Relaxed structures from a DFT study of the Σ17 (410)[001] symmetric tilt grain boundary in fcc Cu

They can include metastable forms and reference structures, such as a clean host or a free molecule. Learned potentials proposed many of the starting structures, and made any amorphous part.

One form of the boundary (Cu54), relaxed in r2SCAN:
{"group": "Cmcm", "cell": {"a": 3.576, "b": 14.743, "c": 23.923}, "sites": [["Cu", "4c", 0, 0.0382, 0.75], ["Cu", "4c", 0, 0.2862, 0.75], ["Cu", "4c", 0, 0.3393, 0.25], ["Cu", "8f", 0, 0.013, 0.116], ["Cu", "8f", 0, 0.0745, 0.5263], ["Cu", "8f", 0, 0.107, 0.2018], ["Cu", "8f", 0, 0.1388, 0.6726], ["Cu", "8f", 0, 0.163, 0.0645], ["Cu", "8f", 0, 0.2205, 0.5818], ["Cu", "8f", 0, 0.2517, 0.1582], ["Cu", "8f", 0, 0.3084, 0.0085], ["Cu", "8f", 0, 0.364, 0.6356], ["Cu", "8f", 0, 0.3948, 0.099], ["Cu", "8f", 0, 0.4559, 0.5454], ["Cu", "8f", 0, 0.4861, 0.1861]]}

One form of the boundary (Cu110), relaxed in r2SCAN:
110
Lattice="7.1513 0 0 1.7878 7.3714 0 0 0 24.3191" pbc="T T T"
Cu 2.676 5.11 0.278
Cu 6.263 5.098 0.317
Cu 0.876 3.368 0.721
Cu 4.485 3.363 0.714
Cu 2.678 1.565 1.216
Cu 6.259 1.571 1.171
Cu 2.666 7.21 1.704
Cu 6.273 7.221 1.704
Cu 4.475 5.545 2.04
Cu 8.04 5.58 2.092
Cu 2.675 3.826 2.365
Cu 6.261 3.787 2.476
Cu 0.848 1.998 2.796
Cu 4.511 2.018 2.792
Cu 2.696 0.162 3.515
Cu 6.237 0.382 3.681
Cu 4.424 4.213 4.041
Cu 2.637 6.011 3.984
Cu 6.296 5.954 3.966
Cu 8.087 4.171 4.057
Cu 2.68 2.348 4.32
Cu 4.924 2.085 5.132
Cu 7.584 2.053 5.137
Cu 6.252 4.075 5.633
Cu 2.69 4.189 5.743
Cu 4.497 5.879 5.841
Cu 8.017 5.853 5.869
Cu 0.885 0.048 6.31
Cu 4.476 0.088 6.312
Cu 2.672 1.831 6.726
Cu 6.256 1.803 7.048
Cu 0.879 3.593 7.274
Cu 4.481 3.588 7.279
Cu 6.246 5.354 7.711
Cu 2.689 5.38 7.772
Cu 8.037 7.025 8.135
Cu 4.474 7.063 8.091
Cu 0.946 1.392 8.558
Cu 4.414 1.398 8.562
Cu 2.68 3.158 8.975
Cu 6.255 3.181 9.05
Cu 4.472 4.903 9.46
Cu 8.039 4.897 9.459
Cu 2.688 6.638 9.904
Cu 6.248 6.625 9.884
Cu 2.683 0.978 10.316
Cu 6.253 0.983 10.274
Cu 0.906 2.712 10.721
Cu 4.456 2.713 10.726
Cu 2.68 4.462 11.167
Cu 6.259 4.468 11.203
Cu 4.477 6.209 11.642
Cu 8.039 6.214 11.635
Cu 0.891 0.565 12.056
Cu 4.472 0.557 12.054
Cu 6.263 2.262 12.437
Cu 2.676 2.273 12.477
Cu 4.454 4.008 12.874
Cu 8.063 4.003 12.881
Cu 2.68 5.801 13.33
Cu 6.261 5.807 13.376
Cu 2.666 0.15 13.863
Cu 6.273 0.161 13.863
Cu 4.464 1.827 14.2
Cu 0.9 1.791 14.251
Cu 6.264 3.546 14.525
Cu 2.678 3.585 14.636
Cu 4.428 5.353 14.951
Cu 8.091 5.373 14.956
Cu 6.243 7.209 15.674
Cu 2.703 6.99 15.841
Cu 2.643 1.417 16.126
Cu 6.303 1.361 16.143
Cu 0.853 3.2 16.216
Cu 4.515 3.159 16.2
Cu 6.259 5.024 16.48
Cu 1.356 5.318 17.296
Cu 4.015 5.287 17.292
Cu 2.687 3.297 17.793
Cu 6.249 3.182 17.903
Cu 0.922 1.519 18.029
Cu 4.442 1.492 18.001
Cu 4.463 7.283 18.472
Cu 8.054 7.323 18.469
Cu 6.267 5.541 18.885
Cu 2.683 5.569 19.207
Cu 4.458 3.783 19.438
Cu 8.06 3.778 19.433
Cu 2.693 2.017 19.87
Cu 6.251 1.991 19.932
Cu 0.902 0.347 20.294
Cu 4.465 0.309 20.25
Cu 4.525 5.973 20.722
Cu 7.993 5.979 20.717
Cu 6.26 4.213 21.135
Cu 2.684 4.191 21.21
Cu 0.9 2.474 21.619
Cu 4.467 2.468 21.62
Cu 2.691 0.747 22.043
Cu 6.251 0.733 22.064
Cu 2.686 6.389 22.433
Cu 6.256 6.394 22.475
Cu 4.483 4.659 22.885
Cu 8.033 4.66 22.88
Cu 6.26 2.909 23.326
Cu 2.68 2.903 23.362
Cu 0.901 1.157 23.794
Cu 4.463 1.162 23.802
Cu 4.467 6.815 24.214
Cu 8.048 6.806 24.215

One form of the boundary (Cu164), relaxed in r2SCAN:
164
Lattice="5.3635 7.3714 0 -5.3635 7.3714 0 0 0 24.2111" pbc="T T T"
Cu 0.895 2.813 0.289
Cu -0.896 10.193 0.264
Cu 2.683 10.194 0.257
Cu 4.476 8.447 0.711
Cu -2.681 8.451 0.727
Cu 0.886 8.452 0.715
Cu -4.458 6.732 1.127
Cu -0.901 6.73 1.137
Cu 2.677 6.724 1.117
Cu -2.667 5.021 1.537
Cu 0.871 5.021 1.536
Cu -0.887 12.367 1.55
Cu -0.9 3.267 1.967
Cu -2.683 10.649 1.979
Cu 0.901 10.647 1.969
Cu 0.888 1.483 2.44
Cu 2.685 8.856 2.424
Cu -0.893 8.88 2.459
Cu 4.468 7.122 2.88
Cu -2.655 7.16 2.941
Cu 0.868 7.159 2.932
Cu 2.655 5.467 3.251
Cu 0.922 12.84 3.257
Cu -0.896 5.504 3.351
Cu -2.634 3.729 3.66
Cu 0.841 3.729 3.658
Cu -0.891 11.053 3.733
Cu -0.898 1.862 4.084
Cu -2.718 9.325 4.069
Cu 0.933 9.324 4.064
Cu -4.458 7.49 4.741
Cu 2.667 7.489 4.735
Cu -0.893 7.777 4.942
Cu -0.895 13.244 5.072
Cu -2.606 5.966 5.19
Cu 0.816 5.964 5.185
Cu 2.614 4.19 5.263
Cu 0.961 11.562 5.269
Cu -0.896 4.075 5.401
Cu 0.794 2.278 5.69
Cu 2.775 9.648 5.69
Cu -2.242 9.495 6.381
Cu 0.444 9.494 6.374
Cu 4.469 7.98 6.723
Cu -0.897 11.492 6.832
Cu -2.752 4.257 6.972
Cu 0.966 4.258 6.97
Cu 2.819 6.018 6.999
Cu 0.754 13.389 7.003
Cu -0.893 5.912 7.087
Cu -2.714 7.472 7.49
Cu 0.924 7.475 7.488
Cu 0.946 1.927 8.028
Cu 2.63 9.3 8.027
Cu -0.895 9.228 8.266
Cu -0.892 3.683 8.44
Cu -2.631 11.057 8.507
Cu 0.84 11.057 8.503
Cu -0.896 12.847 8.877
Cu -2.72 5.473 8.972
Cu 0.934 5.474 8.971
Cu -0.894 7.094 9.333
Cu -4.516 7.16 9.264
Cu 2.729 7.16 9.257
Cu -0.894 1.505 9.676
Cu -2.723 8.835 9.783
Cu 0.935 8.834 9.778
Cu 0.894 3.251 10.182
Cu 2.683 10.623 10.176
Cu -0.895 10.636 10.259
Cu -0.892 4.977 10.648
Cu 0.872 12.373 10.65
Cu 2.701 5.002 10.655
Cu -2.695 6.719 11.093
Cu 0.912 6.72 11.093
Cu 4.466 6.726 11.056
Cu -4.499 8.444 11.484
Cu -0.889 8.437 11.478
Cu 2.707 8.437 11.475
Cu -0.898 2.801 11.907
Cu -2.691 10.175 11.926
Cu 0.908 10.174 11.913
Cu -2.683 4.549 12.362
Cu 0.896 4.55 12.37
Cu -0.895 11.93 12.395
Cu -4.476 6.296 12.816
Cu -0.886 6.291 12.82
Cu 2.681 6.292 12.832
Cu -2.677 8.019 13.223
Cu 0.901 8.012 13.243
Cu 4.458 8.011 13.233
Cu -0.871 9.722 13.641
Cu 2.667 9.722 13.643
Cu 0.887 2.376 13.655
Cu -0.901 4.095 14.074
Cu 2.683 4.094 14.084
Cu 0.9 11.476 14.072
Cu -2.685 5.887 14.529
Cu -0.888 13.259 14.545
Cu 0.893 5.863 14.565
Cu -4.468 7.621 14.985
Cu -0.868 7.584 15.037
Cu 2.655 7.583 15.047
Cu -0.922 1.903 15.362
Cu -2.655 9.276 15.357
Cu 0.896 9.239 15.457
Cu 0.891 3.69 15.839
Cu -0.841 11.014 15.764
Cu 2.634 11.014 15.765
Cu -0.933 5.419 16.169
Cu 2.718 5.418 16.175
Cu 0.898 12.881 16.189
Cu -2.667 7.254 16.841
Cu 4.458 7.253 16.846
Cu 0.893 6.966 17.047
Cu 0.895 1.499 17.177
Cu -0.816 8.779 17.291
Cu 2.606 8.777 17.296
Cu -0.961 3.181 17.374
Cu -2.614 10.553 17.368
Cu 0.896 10.668 17.506
Cu -2.775 5.095 17.795
Cu -0.794 12.465 17.795
Cu -0.444 5.249 18.48
Cu 2.242 5.248 18.486
Cu -4.469 6.763 18.828
Cu 0.897 3.251 18.938
Cu -0.754 1.354 19.109
Cu -2.819 8.725 19.104
Cu -0.966 10.485 19.075
Cu 2.752 10.486 19.077
Cu 0.893 8.83 19.192
Cu -0.924 7.268 19.594
Cu 2.714 7.271 19.596
Cu -2.63 5.443 20.132
Cu -0.946 12.816 20.134
Cu 0.895 5.514 20.372
Cu 0.892 11.06 20.545
Cu -0.84 3.685 20.609
Cu 2.631 3.686 20.613
Cu 0.896 1.896 20.983
Cu -0.934 9.269 21.077
Cu 2.72 9.27 21.077
Cu -2.729 7.583 21.363
Cu 0.894 7.649 21.439
Cu 4.516 7.583 21.369
Cu 0.894 13.238 21.781
Cu -0.935 5.909 21.883
Cu 2.723 5.908 21.888
Cu -2.683 4.119 22.282
Cu -0.894 11.491 22.287
Cu 0.895 4.107 22.365
Cu -0.872 2.369 22.755
Cu -2.701 9.741 22.761
Cu 0.892 9.766 22.753
Cu -4.466 8.017 23.161
Cu -0.912 8.022 23.199
Cu 2.695 8.024 23.198
Cu -2.707 6.305 23.581
Cu 0.889 6.306 23.583
Cu 4.499 6.299 23.589
Cu -0.908 4.569 24.019
Cu 2.691 4.568 24.031
Cu 0.898 11.942 24.013

The boundary's supercell (Cu162), relaxed in r2SCAN:
162
Lattice="5.3635 -7.3714 0 5.3635 7.3714 0 0 0 23.923" pbc="T T T"
Cu 1.788 -0.659 0.276
Cu 5.364 -0.659 0.276
Cu 8.939 -0.659 0.276
Cu 3.576 -2.414 0.736
Cu 7.151 -2.414 0.736
Cu 5.364 4.958 0.736
Cu 5.363 -4.132 1.149
Cu 3.576 3.24 1.149
Cu 7.151 3.24 1.149
Cu 1.788 1.537 1.557
Cu 5.364 1.537 1.557
Cu 8.939 1.537 1.557
Cu 3.576 -0.208 1.966
Cu 7.151 -0.208 1.966
Cu 5.363 7.163 1.966
Cu 1.788 -2.024 2.435
Cu 5.363 -2.024 2.435
Cu 8.939 -2.024 2.435
Cu 3.576 -3.733 2.978
Cu 7.151 -3.733 2.978
Cu 5.364 3.639 2.978
Cu 5.364 -5.345 3.322
Cu 3.576 2.027 3.322
Cu 7.151 2.027 3.322
Cu 1.788 0.185 3.639
Cu 5.363 0.185 3.639
Cu 8.939 0.185 3.639
Cu 3.576 -1.601 4.019
Cu 7.151 -1.601 4.019
Cu 5.364 5.77 4.019
Cu 5.364 -6.834 5.173
Cu 5.363 -3.184 5.173
Cu 3.576 0.537 5.173
Cu 7.151 0.537 5.173
Cu 1.788 2.34 5.173
Cu 5.364 2.341 5.173
Cu 8.939 2.34 5.173
Cu 3.576 4.187 5.173
Cu 7.151 4.187 5.174
Cu 3.576 -1.601 6.327
Cu 7.152 -1.601 6.327
Cu 5.363 5.77 6.327
Cu 1.788 0.186 6.706
Cu 5.363 0.186 6.707
Cu 8.939 0.186 6.707
Cu 5.363 -5.344 7.024
Cu 3.576 2.027 7.023
Cu 7.151 2.027 7.024
Cu 3.576 -3.732 7.368
Cu 7.151 -3.732 7.368
Cu 5.363 3.639 7.368
Cu 1.788 -2.024 7.91
Cu 5.364 -2.024 7.91
Cu 8.939 -2.024 7.911
Cu 3.576 -0.208 8.38
Cu 7.151 -0.208 8.38
Cu 5.364 7.163 8.38
Cu 1.788 1.537 8.789
Cu 5.363 1.537 8.789
Cu 8.939 1.537 8.789
Cu 5.363 -4.131 9.197
Cu 3.576 3.24 9.197
Cu 7.151 3.24 9.197
Cu 3.576 -2.414 9.61
Cu 7.151 -2.413 9.61
Cu 5.364 4.958 9.61
Cu 1.788 -0.659 10.07
Cu 5.363 -0.659 10.07
Cu 8.939 -0.659 10.07
Cu 5.364 -6.278 10.527
Cu 3.576 1.094 10.526
Cu 7.151 1.094 10.526
Cu 3.576 -4.547 10.949
Cu 7.151 -4.547 10.95
Cu 5.363 2.825 10.95
Cu 5.363 -2.824 11.357
Cu 3.576 4.547 11.358
Cu 7.151 4.547 11.357
Cu 3.576 -1.093 11.781
Cu 7.151 -1.094 11.78
Cu 5.364 6.278 11.781
Cu 1.788 0.659 12.237
Cu 5.363 0.659 12.237
Cu 8.939 0.659 12.237
Cu 5.363 -4.958 12.697
Cu 3.576 2.414 12.697
Cu 7.151 2.414 12.697
Cu 3.576 -3.24 13.11
Cu 7.151 -3.24 13.11
Cu 5.363 4.132 13.11
Cu 1.788 -1.537 13.518
Cu 5.363 -1.537 13.518
Cu 8.939 -1.537 13.518
Cu 5.363 -7.163 13.927
Cu 3.576 0.208 13.927
Cu 7.151 0.208 13.927
Cu 1.788 2.024 14.397
Cu 5.363 2.024 14.397
Cu 8.939 2.024 14.396
Cu 5.363 -3.639 14.939
Cu 3.576 3.733 14.939
Cu 7.151 3.733 14.939
Cu 3.576 -2.027 15.283
Cu 7.151 -2.027 15.283
Cu 5.363 5.345 15.283
Cu 1.788 -0.185 15.601
Cu 5.363 -0.185 15.6
Cu 8.939 -0.185 15.6
Cu 5.363 -5.77 15.98
Cu 3.576 1.601 15.98
Cu 7.151 1.601 15.981
Cu 3.576 -4.187 17.135
Cu 7.151 -4.187 17.134
Cu 1.788 -2.34 17.134
Cu 5.363 -2.341 17.134
Cu 8.939 -2.34 17.134
Cu 3.576 -0.537 17.134
Cu 7.151 -0.537 17.134
Cu 5.364 3.184 17.135
Cu 5.363 6.834 17.134
Cu 5.364 -5.77 18.288
Cu 3.575 1.601 18.288
Cu 7.151 1.601 18.288
Cu 1.788 -0.186 18.668
Cu 5.364 -0.186 18.668
Cu 8.939 -0.186 18.668
Cu 3.576 -2.027 18.985
Cu 7.151 -2.027 18.985
Cu 5.363 5.344 18.985
Cu 5.364 -3.639 19.329
Cu 3.576 3.732 19.329
Cu 7.151 3.732 19.329
Cu 1.788 2.024 19.872
Cu 5.363 2.024 19.872
Cu 8.939 2.024 19.872
Cu 5.363 -7.163 20.341
Cu 3.576 0.208 20.341
Cu 7.151 0.208 20.341
Cu 1.788 -1.537 20.75
Cu 5.363 -1.537 20.75
Cu 8.939 -1.537 20.75
Cu 3.576 -3.24 21.158
Cu 7.151 -3.24 21.158
Cu 5.364 4.131 21.158
Cu 5.363 -4.958 21.571
Cu 3.576 2.413 21.571
Cu 7.151 2.414 21.571
Cu 1.788 0.659 22.031
Cu 5.364 0.659 22.031
Cu 8.939 0.659 22.031
Cu 3.576 -1.094 22.488
Cu 7.151 -1.094 22.488
Cu 5.363 6.278 22.488
Cu 5.363 -2.825 22.911
Cu 3.576 4.547 22.911
Cu 7.151 4.547 22.911
Cu 3.576 -4.547 23.319
Cu 7.151 -4.547 23.319
Cu 5.363 2.824 23.319
Cu 5.363 -6.278 23.742
Cu 3.576 1.094 23.742
Cu 7.151 1.093 23.742

The boundary's supercell (Cu160), relaxed in r2SCAN:
160
Lattice="5.3635 -7.3714 0 5.3635 7.3714 0 0 0 23.923" pbc="T T T"
Cu 1.778 -0.657 0.277
Cu 8.948 -0.656 0.277
Cu 5.363 -0.642 0.288
Cu 3.572 -2.398 0.744
Cu 7.154 -2.398 0.744
Cu 5.363 4.957 0.734
Cu 5.363 -4.134 1.185
Cu 3.565 3.246 1.156
Cu 7.161 3.246 1.156
Cu 1.761 1.527 1.612
Cu 5.363 1.548 1.564
Cu 8.965 1.527 1.612
Cu 3.535 -0.188 1.998
Cu 7.191 -0.188 1.998
Cu 5.363 7.169 1.995
Cu 5.364 -1.993 2.439
Cu 8.948 -2.005 2.449
Cu 1.779 -2.006 2.45
Cu 3.6 -3.724 2.989
Cu 7.127 -3.724 2.988
Cu 5.363 3.646 2.987
Cu 3.559 2.034 3.327
Cu 7.167 2.034 3.327
Cu 5.364 -5.378 3.471
Cu 5.364 0.201 3.63
Cu 1.678 0.195 3.795
Cu 9.049 0.195 3.795
Cu 3.563 -1.584 4.022
Cu 7.164 -1.584 4.022
Cu 5.363 5.791 4.039
Cu 5.363 -3.197 5.172
Cu 3.587 0.548 5.174
Cu 7.14 0.548 5.174
Cu 1.82 2.371 5.173
Cu 5.364 2.35 5.173
Cu 8.906 2.371 5.174
Cu 3.6 4.23 5.176
Cu 7.127 4.23 5.17
Cu 3.563 -1.585 6.324
Cu 7.162 -1.585 6.324
Cu 5.365 5.79 6.307
Cu 1.678 0.194 6.552
Cu 9.049 0.193 6.551
Cu 5.363 0.2 6.717
Cu 5.363 -5.379 6.875
Cu 3.56 2.034 7.02
Cu 7.168 2.034 7.02
Cu 3.601 -3.724 7.358
Cu 7.126 -3.724 7.358
Cu 5.364 3.646 7.36
Cu 1.78 -2.006 7.897
Cu 5.363 -1.993 7.908
Cu 8.948 -2.007 7.896
Cu 3.536 -0.189 8.349
Cu 7.192 -0.189 8.348
Cu 5.364 7.167 8.351
Cu 1.762 1.526 8.734
Cu 8.966 1.526 8.734
Cu 5.364 1.547 8.783
Cu 5.364 -4.135 9.162
Cu 3.565 3.245 9.191
Cu 7.162 3.245 9.191
Cu 3.573 -2.399 9.603
Cu 7.154 -2.399 9.603
Cu 5.364 4.956 9.612
Cu 1.778 -0.657 10.07
Cu 8.949 -0.658 10.07
Cu 5.364 -0.643 10.059
Cu 5.364 -6.277 10.514
Cu 3.567 1.092 10.514
Cu 7.161 1.092 10.514
Cu 3.58 -4.549 10.934
Cu 7.148 -4.549 10.934
Cu 5.364 2.819 10.96
Cu 5.364 -2.82 11.348
Cu 3.58 4.548 11.374
Cu 7.148 4.548 11.374
Cu 3.567 -1.093 11.794
Cu 7.161 -1.093 11.794
Cu 5.364 6.276 11.795
Cu 5.364 0.642 12.25
Cu 1.779 0.656 12.238
Cu 8.949 0.657 12.239
Cu 5.364 -4.957 12.696
Cu 3.573 2.398 12.705
Cu 7.155 2.398 12.706
Cu 3.566 -3.246 13.117
Cu 7.162 -3.246 13.117
Cu 5.364 4.134 13.146
Cu 5.364 -1.548 13.526
Cu 1.762 -1.527 13.574
Cu 8.966 -1.527 13.574
Cu 5.363 -7.169 13.957
Cu 3.536 0.188 13.96
Cu 7.192 0.188 13.96
Cu 1.779 2.005 14.411
Cu 5.363 1.993 14.401
Cu 8.948 2.006 14.412
Cu 5.364 -3.646 14.949
Cu 3.6 3.724 14.95
Cu 7.127 3.724 14.951
Cu 3.56 -2.034 15.289
Cu 7.168 -2.034 15.288
Cu 5.363 5.378 15.433
Cu 5.363 -0.201 15.592
Cu 1.678 -0.195 15.756
Cu 9.049 -0.195 15.756
Cu 5.364 -5.791 16.001
Cu 3.563 1.584 15.983
Cu 7.164 1.584 15.983
Cu 3.6 -4.23 17.132
Cu 7.127 -4.23 17.137
Cu 1.821 -2.371 17.135
Cu 5.363 -2.35 17.135
Cu 8.907 -2.371 17.135
Cu 3.587 -0.548 17.135
Cu 7.14 -0.548 17.135
Cu 5.364 3.197 17.133
Cu 5.362 -5.79 18.269
Cu 3.565 1.585 18.286
Cu 7.164 1.585 18.286
Cu 1.678 -0.193 18.513
Cu 9.049 -0.194 18.514
Cu 5.364 -0.2 18.678
Cu 5.363 5.379 18.837
Cu 3.559 -2.034 18.981
Cu 7.167 -2.034 18.982
Cu 5.363 -3.646 19.322
Cu 3.601 3.724 19.319
Cu 7.126 3.724 19.32
Cu 1.779 2.007 19.857
Cu 5.364 1.993 19.869
Cu 8.947 2.006 19.858
Cu 5.363 -7.167 20.313
Cu 3.535 0.189 20.31
Cu 7.191 0.189 20.31
Cu 1.761 -1.526 20.696
Cu 5.363 -1.547 20.744
Cu 8.965 -1.526 20.696
Cu 5.363 4.135 21.123
Cu 3.565 -3.245 21.152
Cu 7.162 -3.245 21.152
Cu 5.363 -4.956 21.574
Cu 3.573 2.399 21.564
Cu 7.154 2.399 21.565
Cu 5.363 0.643 22.02
Cu 1.778 0.658 22.031
Cu 8.948 0.657 22.031
Cu 3.566 -1.092 22.476
Cu 7.16 -1.092 22.476
Cu 5.363 6.277 22.475
Cu 5.363 -2.819 22.922
Cu 3.579 4.549 22.895
Cu 7.147 4.549 22.896
Cu 3.579 -4.548 23.336
Cu 7.147 -4.548 23.336
Cu 5.363 2.82 23.309
Cu 5.363 -6.276 23.756
Cu 3.566 1.093 23.755
Cu 7.16 1.093 23.756

The boundary's supercell (Cu164), relaxed in r2SCAN:
164
Lattice="5.3635 -7.3714 0 5.3635 7.3714 0 0 0 23.923" pbc="T T T"
Cu 5.369 -0.631 0.25
Cu 8.933 -0.619 0.235
Cu 1.788 -0.648 0.314
Cu 7.148 -2.411 0.666
Cu 3.564 -2.392 0.767
Cu 5.379 4.98 0.766
Cu 5.354 -4.118 1.132
Cu 3.58 3.246 1.135
Cu 7.156 3.281 1.173
Cu 1.783 1.586 1.48
Cu 5.378 1.561 1.541
Cu 8.929 1.565 1.538
Cu 3.609 -0.194 1.949
Cu 7.153 -0.179 1.926
Cu 5.328 7.181 1.941
Cu 5.447 -2.009 2.35
Cu 8.859 -2.004 2.335
Cu 1.785 -2.001 2.553
Cu 3.596 -3.738 2.977
Cu 7.154 -3.738 2.983
Cu 5.341 3.633 2.976
Cu 5.362 -5.345 3.308
Cu 3.577 2.021 3.31
Cu 7.151 2.048 3.327
Cu 1.785 0.32 3.479
Cu 5.394 0.223 3.618
Cu 8.912 0.23 3.611
Cu 3.826 -1.631 3.979
Cu 7.16 -1.577 4.011
Cu 5.106 5.742 3.979
Cu 1.784 -1.351 5.106
Cu 5.401 -6.903 5.164
Cu 5.467 -3.247 5.173
Cu 3.533 0.464 5.164
Cu 7.156 0.56 5.18
Cu 1.787 2.279 5.177
Cu 5.258 2.253 5.179
Cu 9.045 2.263 5.178
Cu 3.481 4.115 5.176
Cu 7.145 3.738 5.354
Cu 3.767 -1.68 6.342
Cu 7.159 -1.609 6.327
Cu 5.167 5.695 6.347
Cu 5.375 0.163 6.715
Cu 8.932 0.17 6.722
Cu 1.783 0.244 6.838
Cu 5.371 -5.392 7.043
Cu 3.568 1.973 7.042
Cu 7.152 1.946 7.091
Cu 3.592 -3.793 7.381
Cu 7.154 -3.771 7.365
Cu 5.344 3.576 7.383
Cu 1.786 -2.069 7.789
Cu 5.424 -2.063 7.964
Cu 8.881 -2.058 7.98
Cu 3.599 -0.255 8.386
Cu 7.154 -0.246 8.414
Cu 5.338 7.121 8.4
Cu 1.781 1.527 8.849
Cu 5.366 1.496 8.811
Cu 8.942 1.501 8.816
Cu 5.354 -4.168 9.212
Cu 3.578 3.196 9.21
Cu 7.157 3.223 9.194
Cu 3.565 -2.448 9.581
Cu 5.379 4.924 9.582
Cu 7.146 -2.463 9.657
Cu 1.789 -0.708 10.026
Cu 5.364 -0.695 10.082
Cu 8.937 -0.681 10.103
Cu 5.351 -6.306 10.547
Cu 3.578 1.056 10.519
Cu 7.16 1.075 10.543
Cu 5.386 2.801 10.944
Cu 3.571 -4.572 10.963
Cu 7.132 -4.572 10.97
Cu 3.59 4.518 11.329
Cu 5.341 -2.857 11.364
Cu 7.16 4.516 11.35
Cu 3.568 -1.136 11.76
Cu 7.142 -1.115 11.778
Cu 5.38 6.248 11.759
Cu 1.794 0.619 12.196
Cu 5.358 0.631 12.211
Cu 8.939 0.648 12.275
Cu 3.579 2.411 12.628
Cu 5.348 -4.98 12.728
Cu 7.163 2.392 12.728
Cu 3.571 -3.281 13.134
Cu 7.147 -3.246 13.097
Cu 5.373 4.118 13.094
Cu 8.944 -1.586 13.442
Cu 1.798 -1.565 13.499
Cu 5.349 -1.561 13.503
Cu 5.399 -7.181 13.902
Cu 3.574 0.179 13.888
Cu 7.117 0.194 13.911
Cu 1.868 2.004 14.297
Cu 5.28 2.009 14.311
Cu 8.942 2.001 14.514
Cu 5.386 -3.633 14.937
Cu 3.573 3.738 14.944
Cu 7.131 3.738 14.939
Cu 3.576 -2.048 15.289
Cu 7.15 -2.021 15.272
Cu 5.365 5.345 15.27
Cu 8.942 -0.32 15.441
Cu 1.815 -0.23 15.573
Cu 5.333 -0.223 15.58
Cu 5.621 -5.742 15.94
Cu 6.901 1.631 15.94
Cu 3.567 1.577 15.972
Cu 7.246 -4.115 17.138
Cu 1.682 -2.263 17.14
Cu 5.469 -2.253 17.141
Cu 8.94 -2.279 17.138
Cu 3.571 -0.56 17.142
Cu 7.194 -0.464 17.126
Cu 8.943 1.351 17.068
Cu 5.26 3.247 17.134
Cu 5.326 6.903 17.125
Cu 3.582 -3.738 17.315
Cu 5.56 -5.695 18.308
Cu 3.568 1.609 18.288
Cu 6.96 1.68 18.304
Cu 1.795 -0.17 18.684
Cu 5.352 -0.163 18.677
Cu 8.944 -0.244 18.8
Cu 7.159 -1.973 19.004
Cu 5.356 5.392 19.005
Cu 3.575 -1.946 19.053
Cu 5.383 -3.576 19.345
Cu 3.573 3.771 19.326
Cu 7.134 3.793 19.342
Cu 8.941 2.069 19.75
Cu 1.846 2.058 19.942
Cu 5.303 2.063 19.926
Cu 7.128 0.255 20.348
Cu 5.389 -7.121 20.361
Cu 3.573 0.246 20.376
Cu 1.785 -1.501 20.777
Cu 5.361 -1.496 20.772
Cu 8.946 -1.527 20.811
Cu 3.57 -3.223 21.155
Cu 7.149 -3.196 21.171
Cu 5.373 4.168 21.174
Cu 5.348 -4.924 21.544
Cu 7.162 2.448 21.543
Cu 3.581 2.463 21.619
Cu 5.363 0.695 22.044
Cu 8.938 0.708 21.988
Cu 1.79 0.681 22.064
Cu 3.567 -1.075 22.505
Cu 7.149 -1.056 22.48
Cu 5.375 6.306 22.508
Cu 5.341 -2.801 22.905
Cu 3.595 4.572 22.932
Cu 7.156 4.572 22.925
Cu 3.567 -4.516 23.312
Cu 7.137 -4.518 23.29
Cu 5.386 2.857 23.326
Cu 5.347 -6.248 23.72
Cu 3.585 1.115 23.74
Cu 7.159 1.136 23.721

The cleaved cell (Cu54), relaxed in r2SCAN:
54
Lattice="3.5757 0 0 -1.7878 7.3714 0 0 0 36.923" pbc="T T F"
Cu 0.001 0.693 6.993
Cu 1.789 2.38 7.377
Cu 0.001 4.097 7.775
Cu 1.789 5.825 8.139
Cu 1.789 0.161 8.554
Cu 0.001 1.948 9.047
Cu 1.789 3.698 9.464
Cu 0.001 5.422 9.884
Cu 1.789 7.144 10.32
Cu 1.789 1.502 10.759
Cu 0.001 3.239 11.191
Cu 1.789 4.974 11.622
Cu 0.001 6.71 12.053
Cu 0.001 1.078 12.498
Cu 1.789 2.814 12.927
Cu 0.001 4.545 13.346
Cu 1.789 6.279 13.777
Cu 1.789 0.654 14.217
Cu 0.001 2.404 14.674
Cu 1.789 4.125 15.09
Cu 0.001 5.829 15.504
Cu 0.001 0.203 15.914
Cu 1.789 2.015 16.376
Cu 0.001 3.723 16.916
Cu 1.789 5.335 17.267
Cu 0.001 7.18 17.581
Cu 0.001 1.594 17.959
Cu 1.789 3.173 19.103
Cu 0.001 5.019 19.114
Cu 1.789 6.829 19.112
Cu 0.001 1.602 20.263
Cu 0.001 7.185 20.641
Cu 1.789 5.343 20.964
Cu 0.001 3.728 21.311
Cu 1.789 2.022 21.846
Cu 0.001 0.209 22.308
Cu 0.001 5.835 22.726
Cu 1.789 4.129 23.134
Cu 0.001 2.41 23.548
Cu 1.789 0.659 24
Cu 1.789 6.279 24.451
Cu 0.001 4.544 24.883
Cu 1.789 2.82 25.293
Cu 0.001 1.091 25.72
Cu 0.001 6.715 26.167
Cu 1.789 4.977 26.616
Cu 0.001 3.259 27.045
Cu 1.789 1.541 27.453
Cu 1.789 7.16 27.87
Cu 0.001 5.369 28.375
Cu 1.789 3.661 28.793
Cu 0.001 1.934 29.148
Cu 1.789 0.219 29.54
Cu 1.789 5.904 29.93
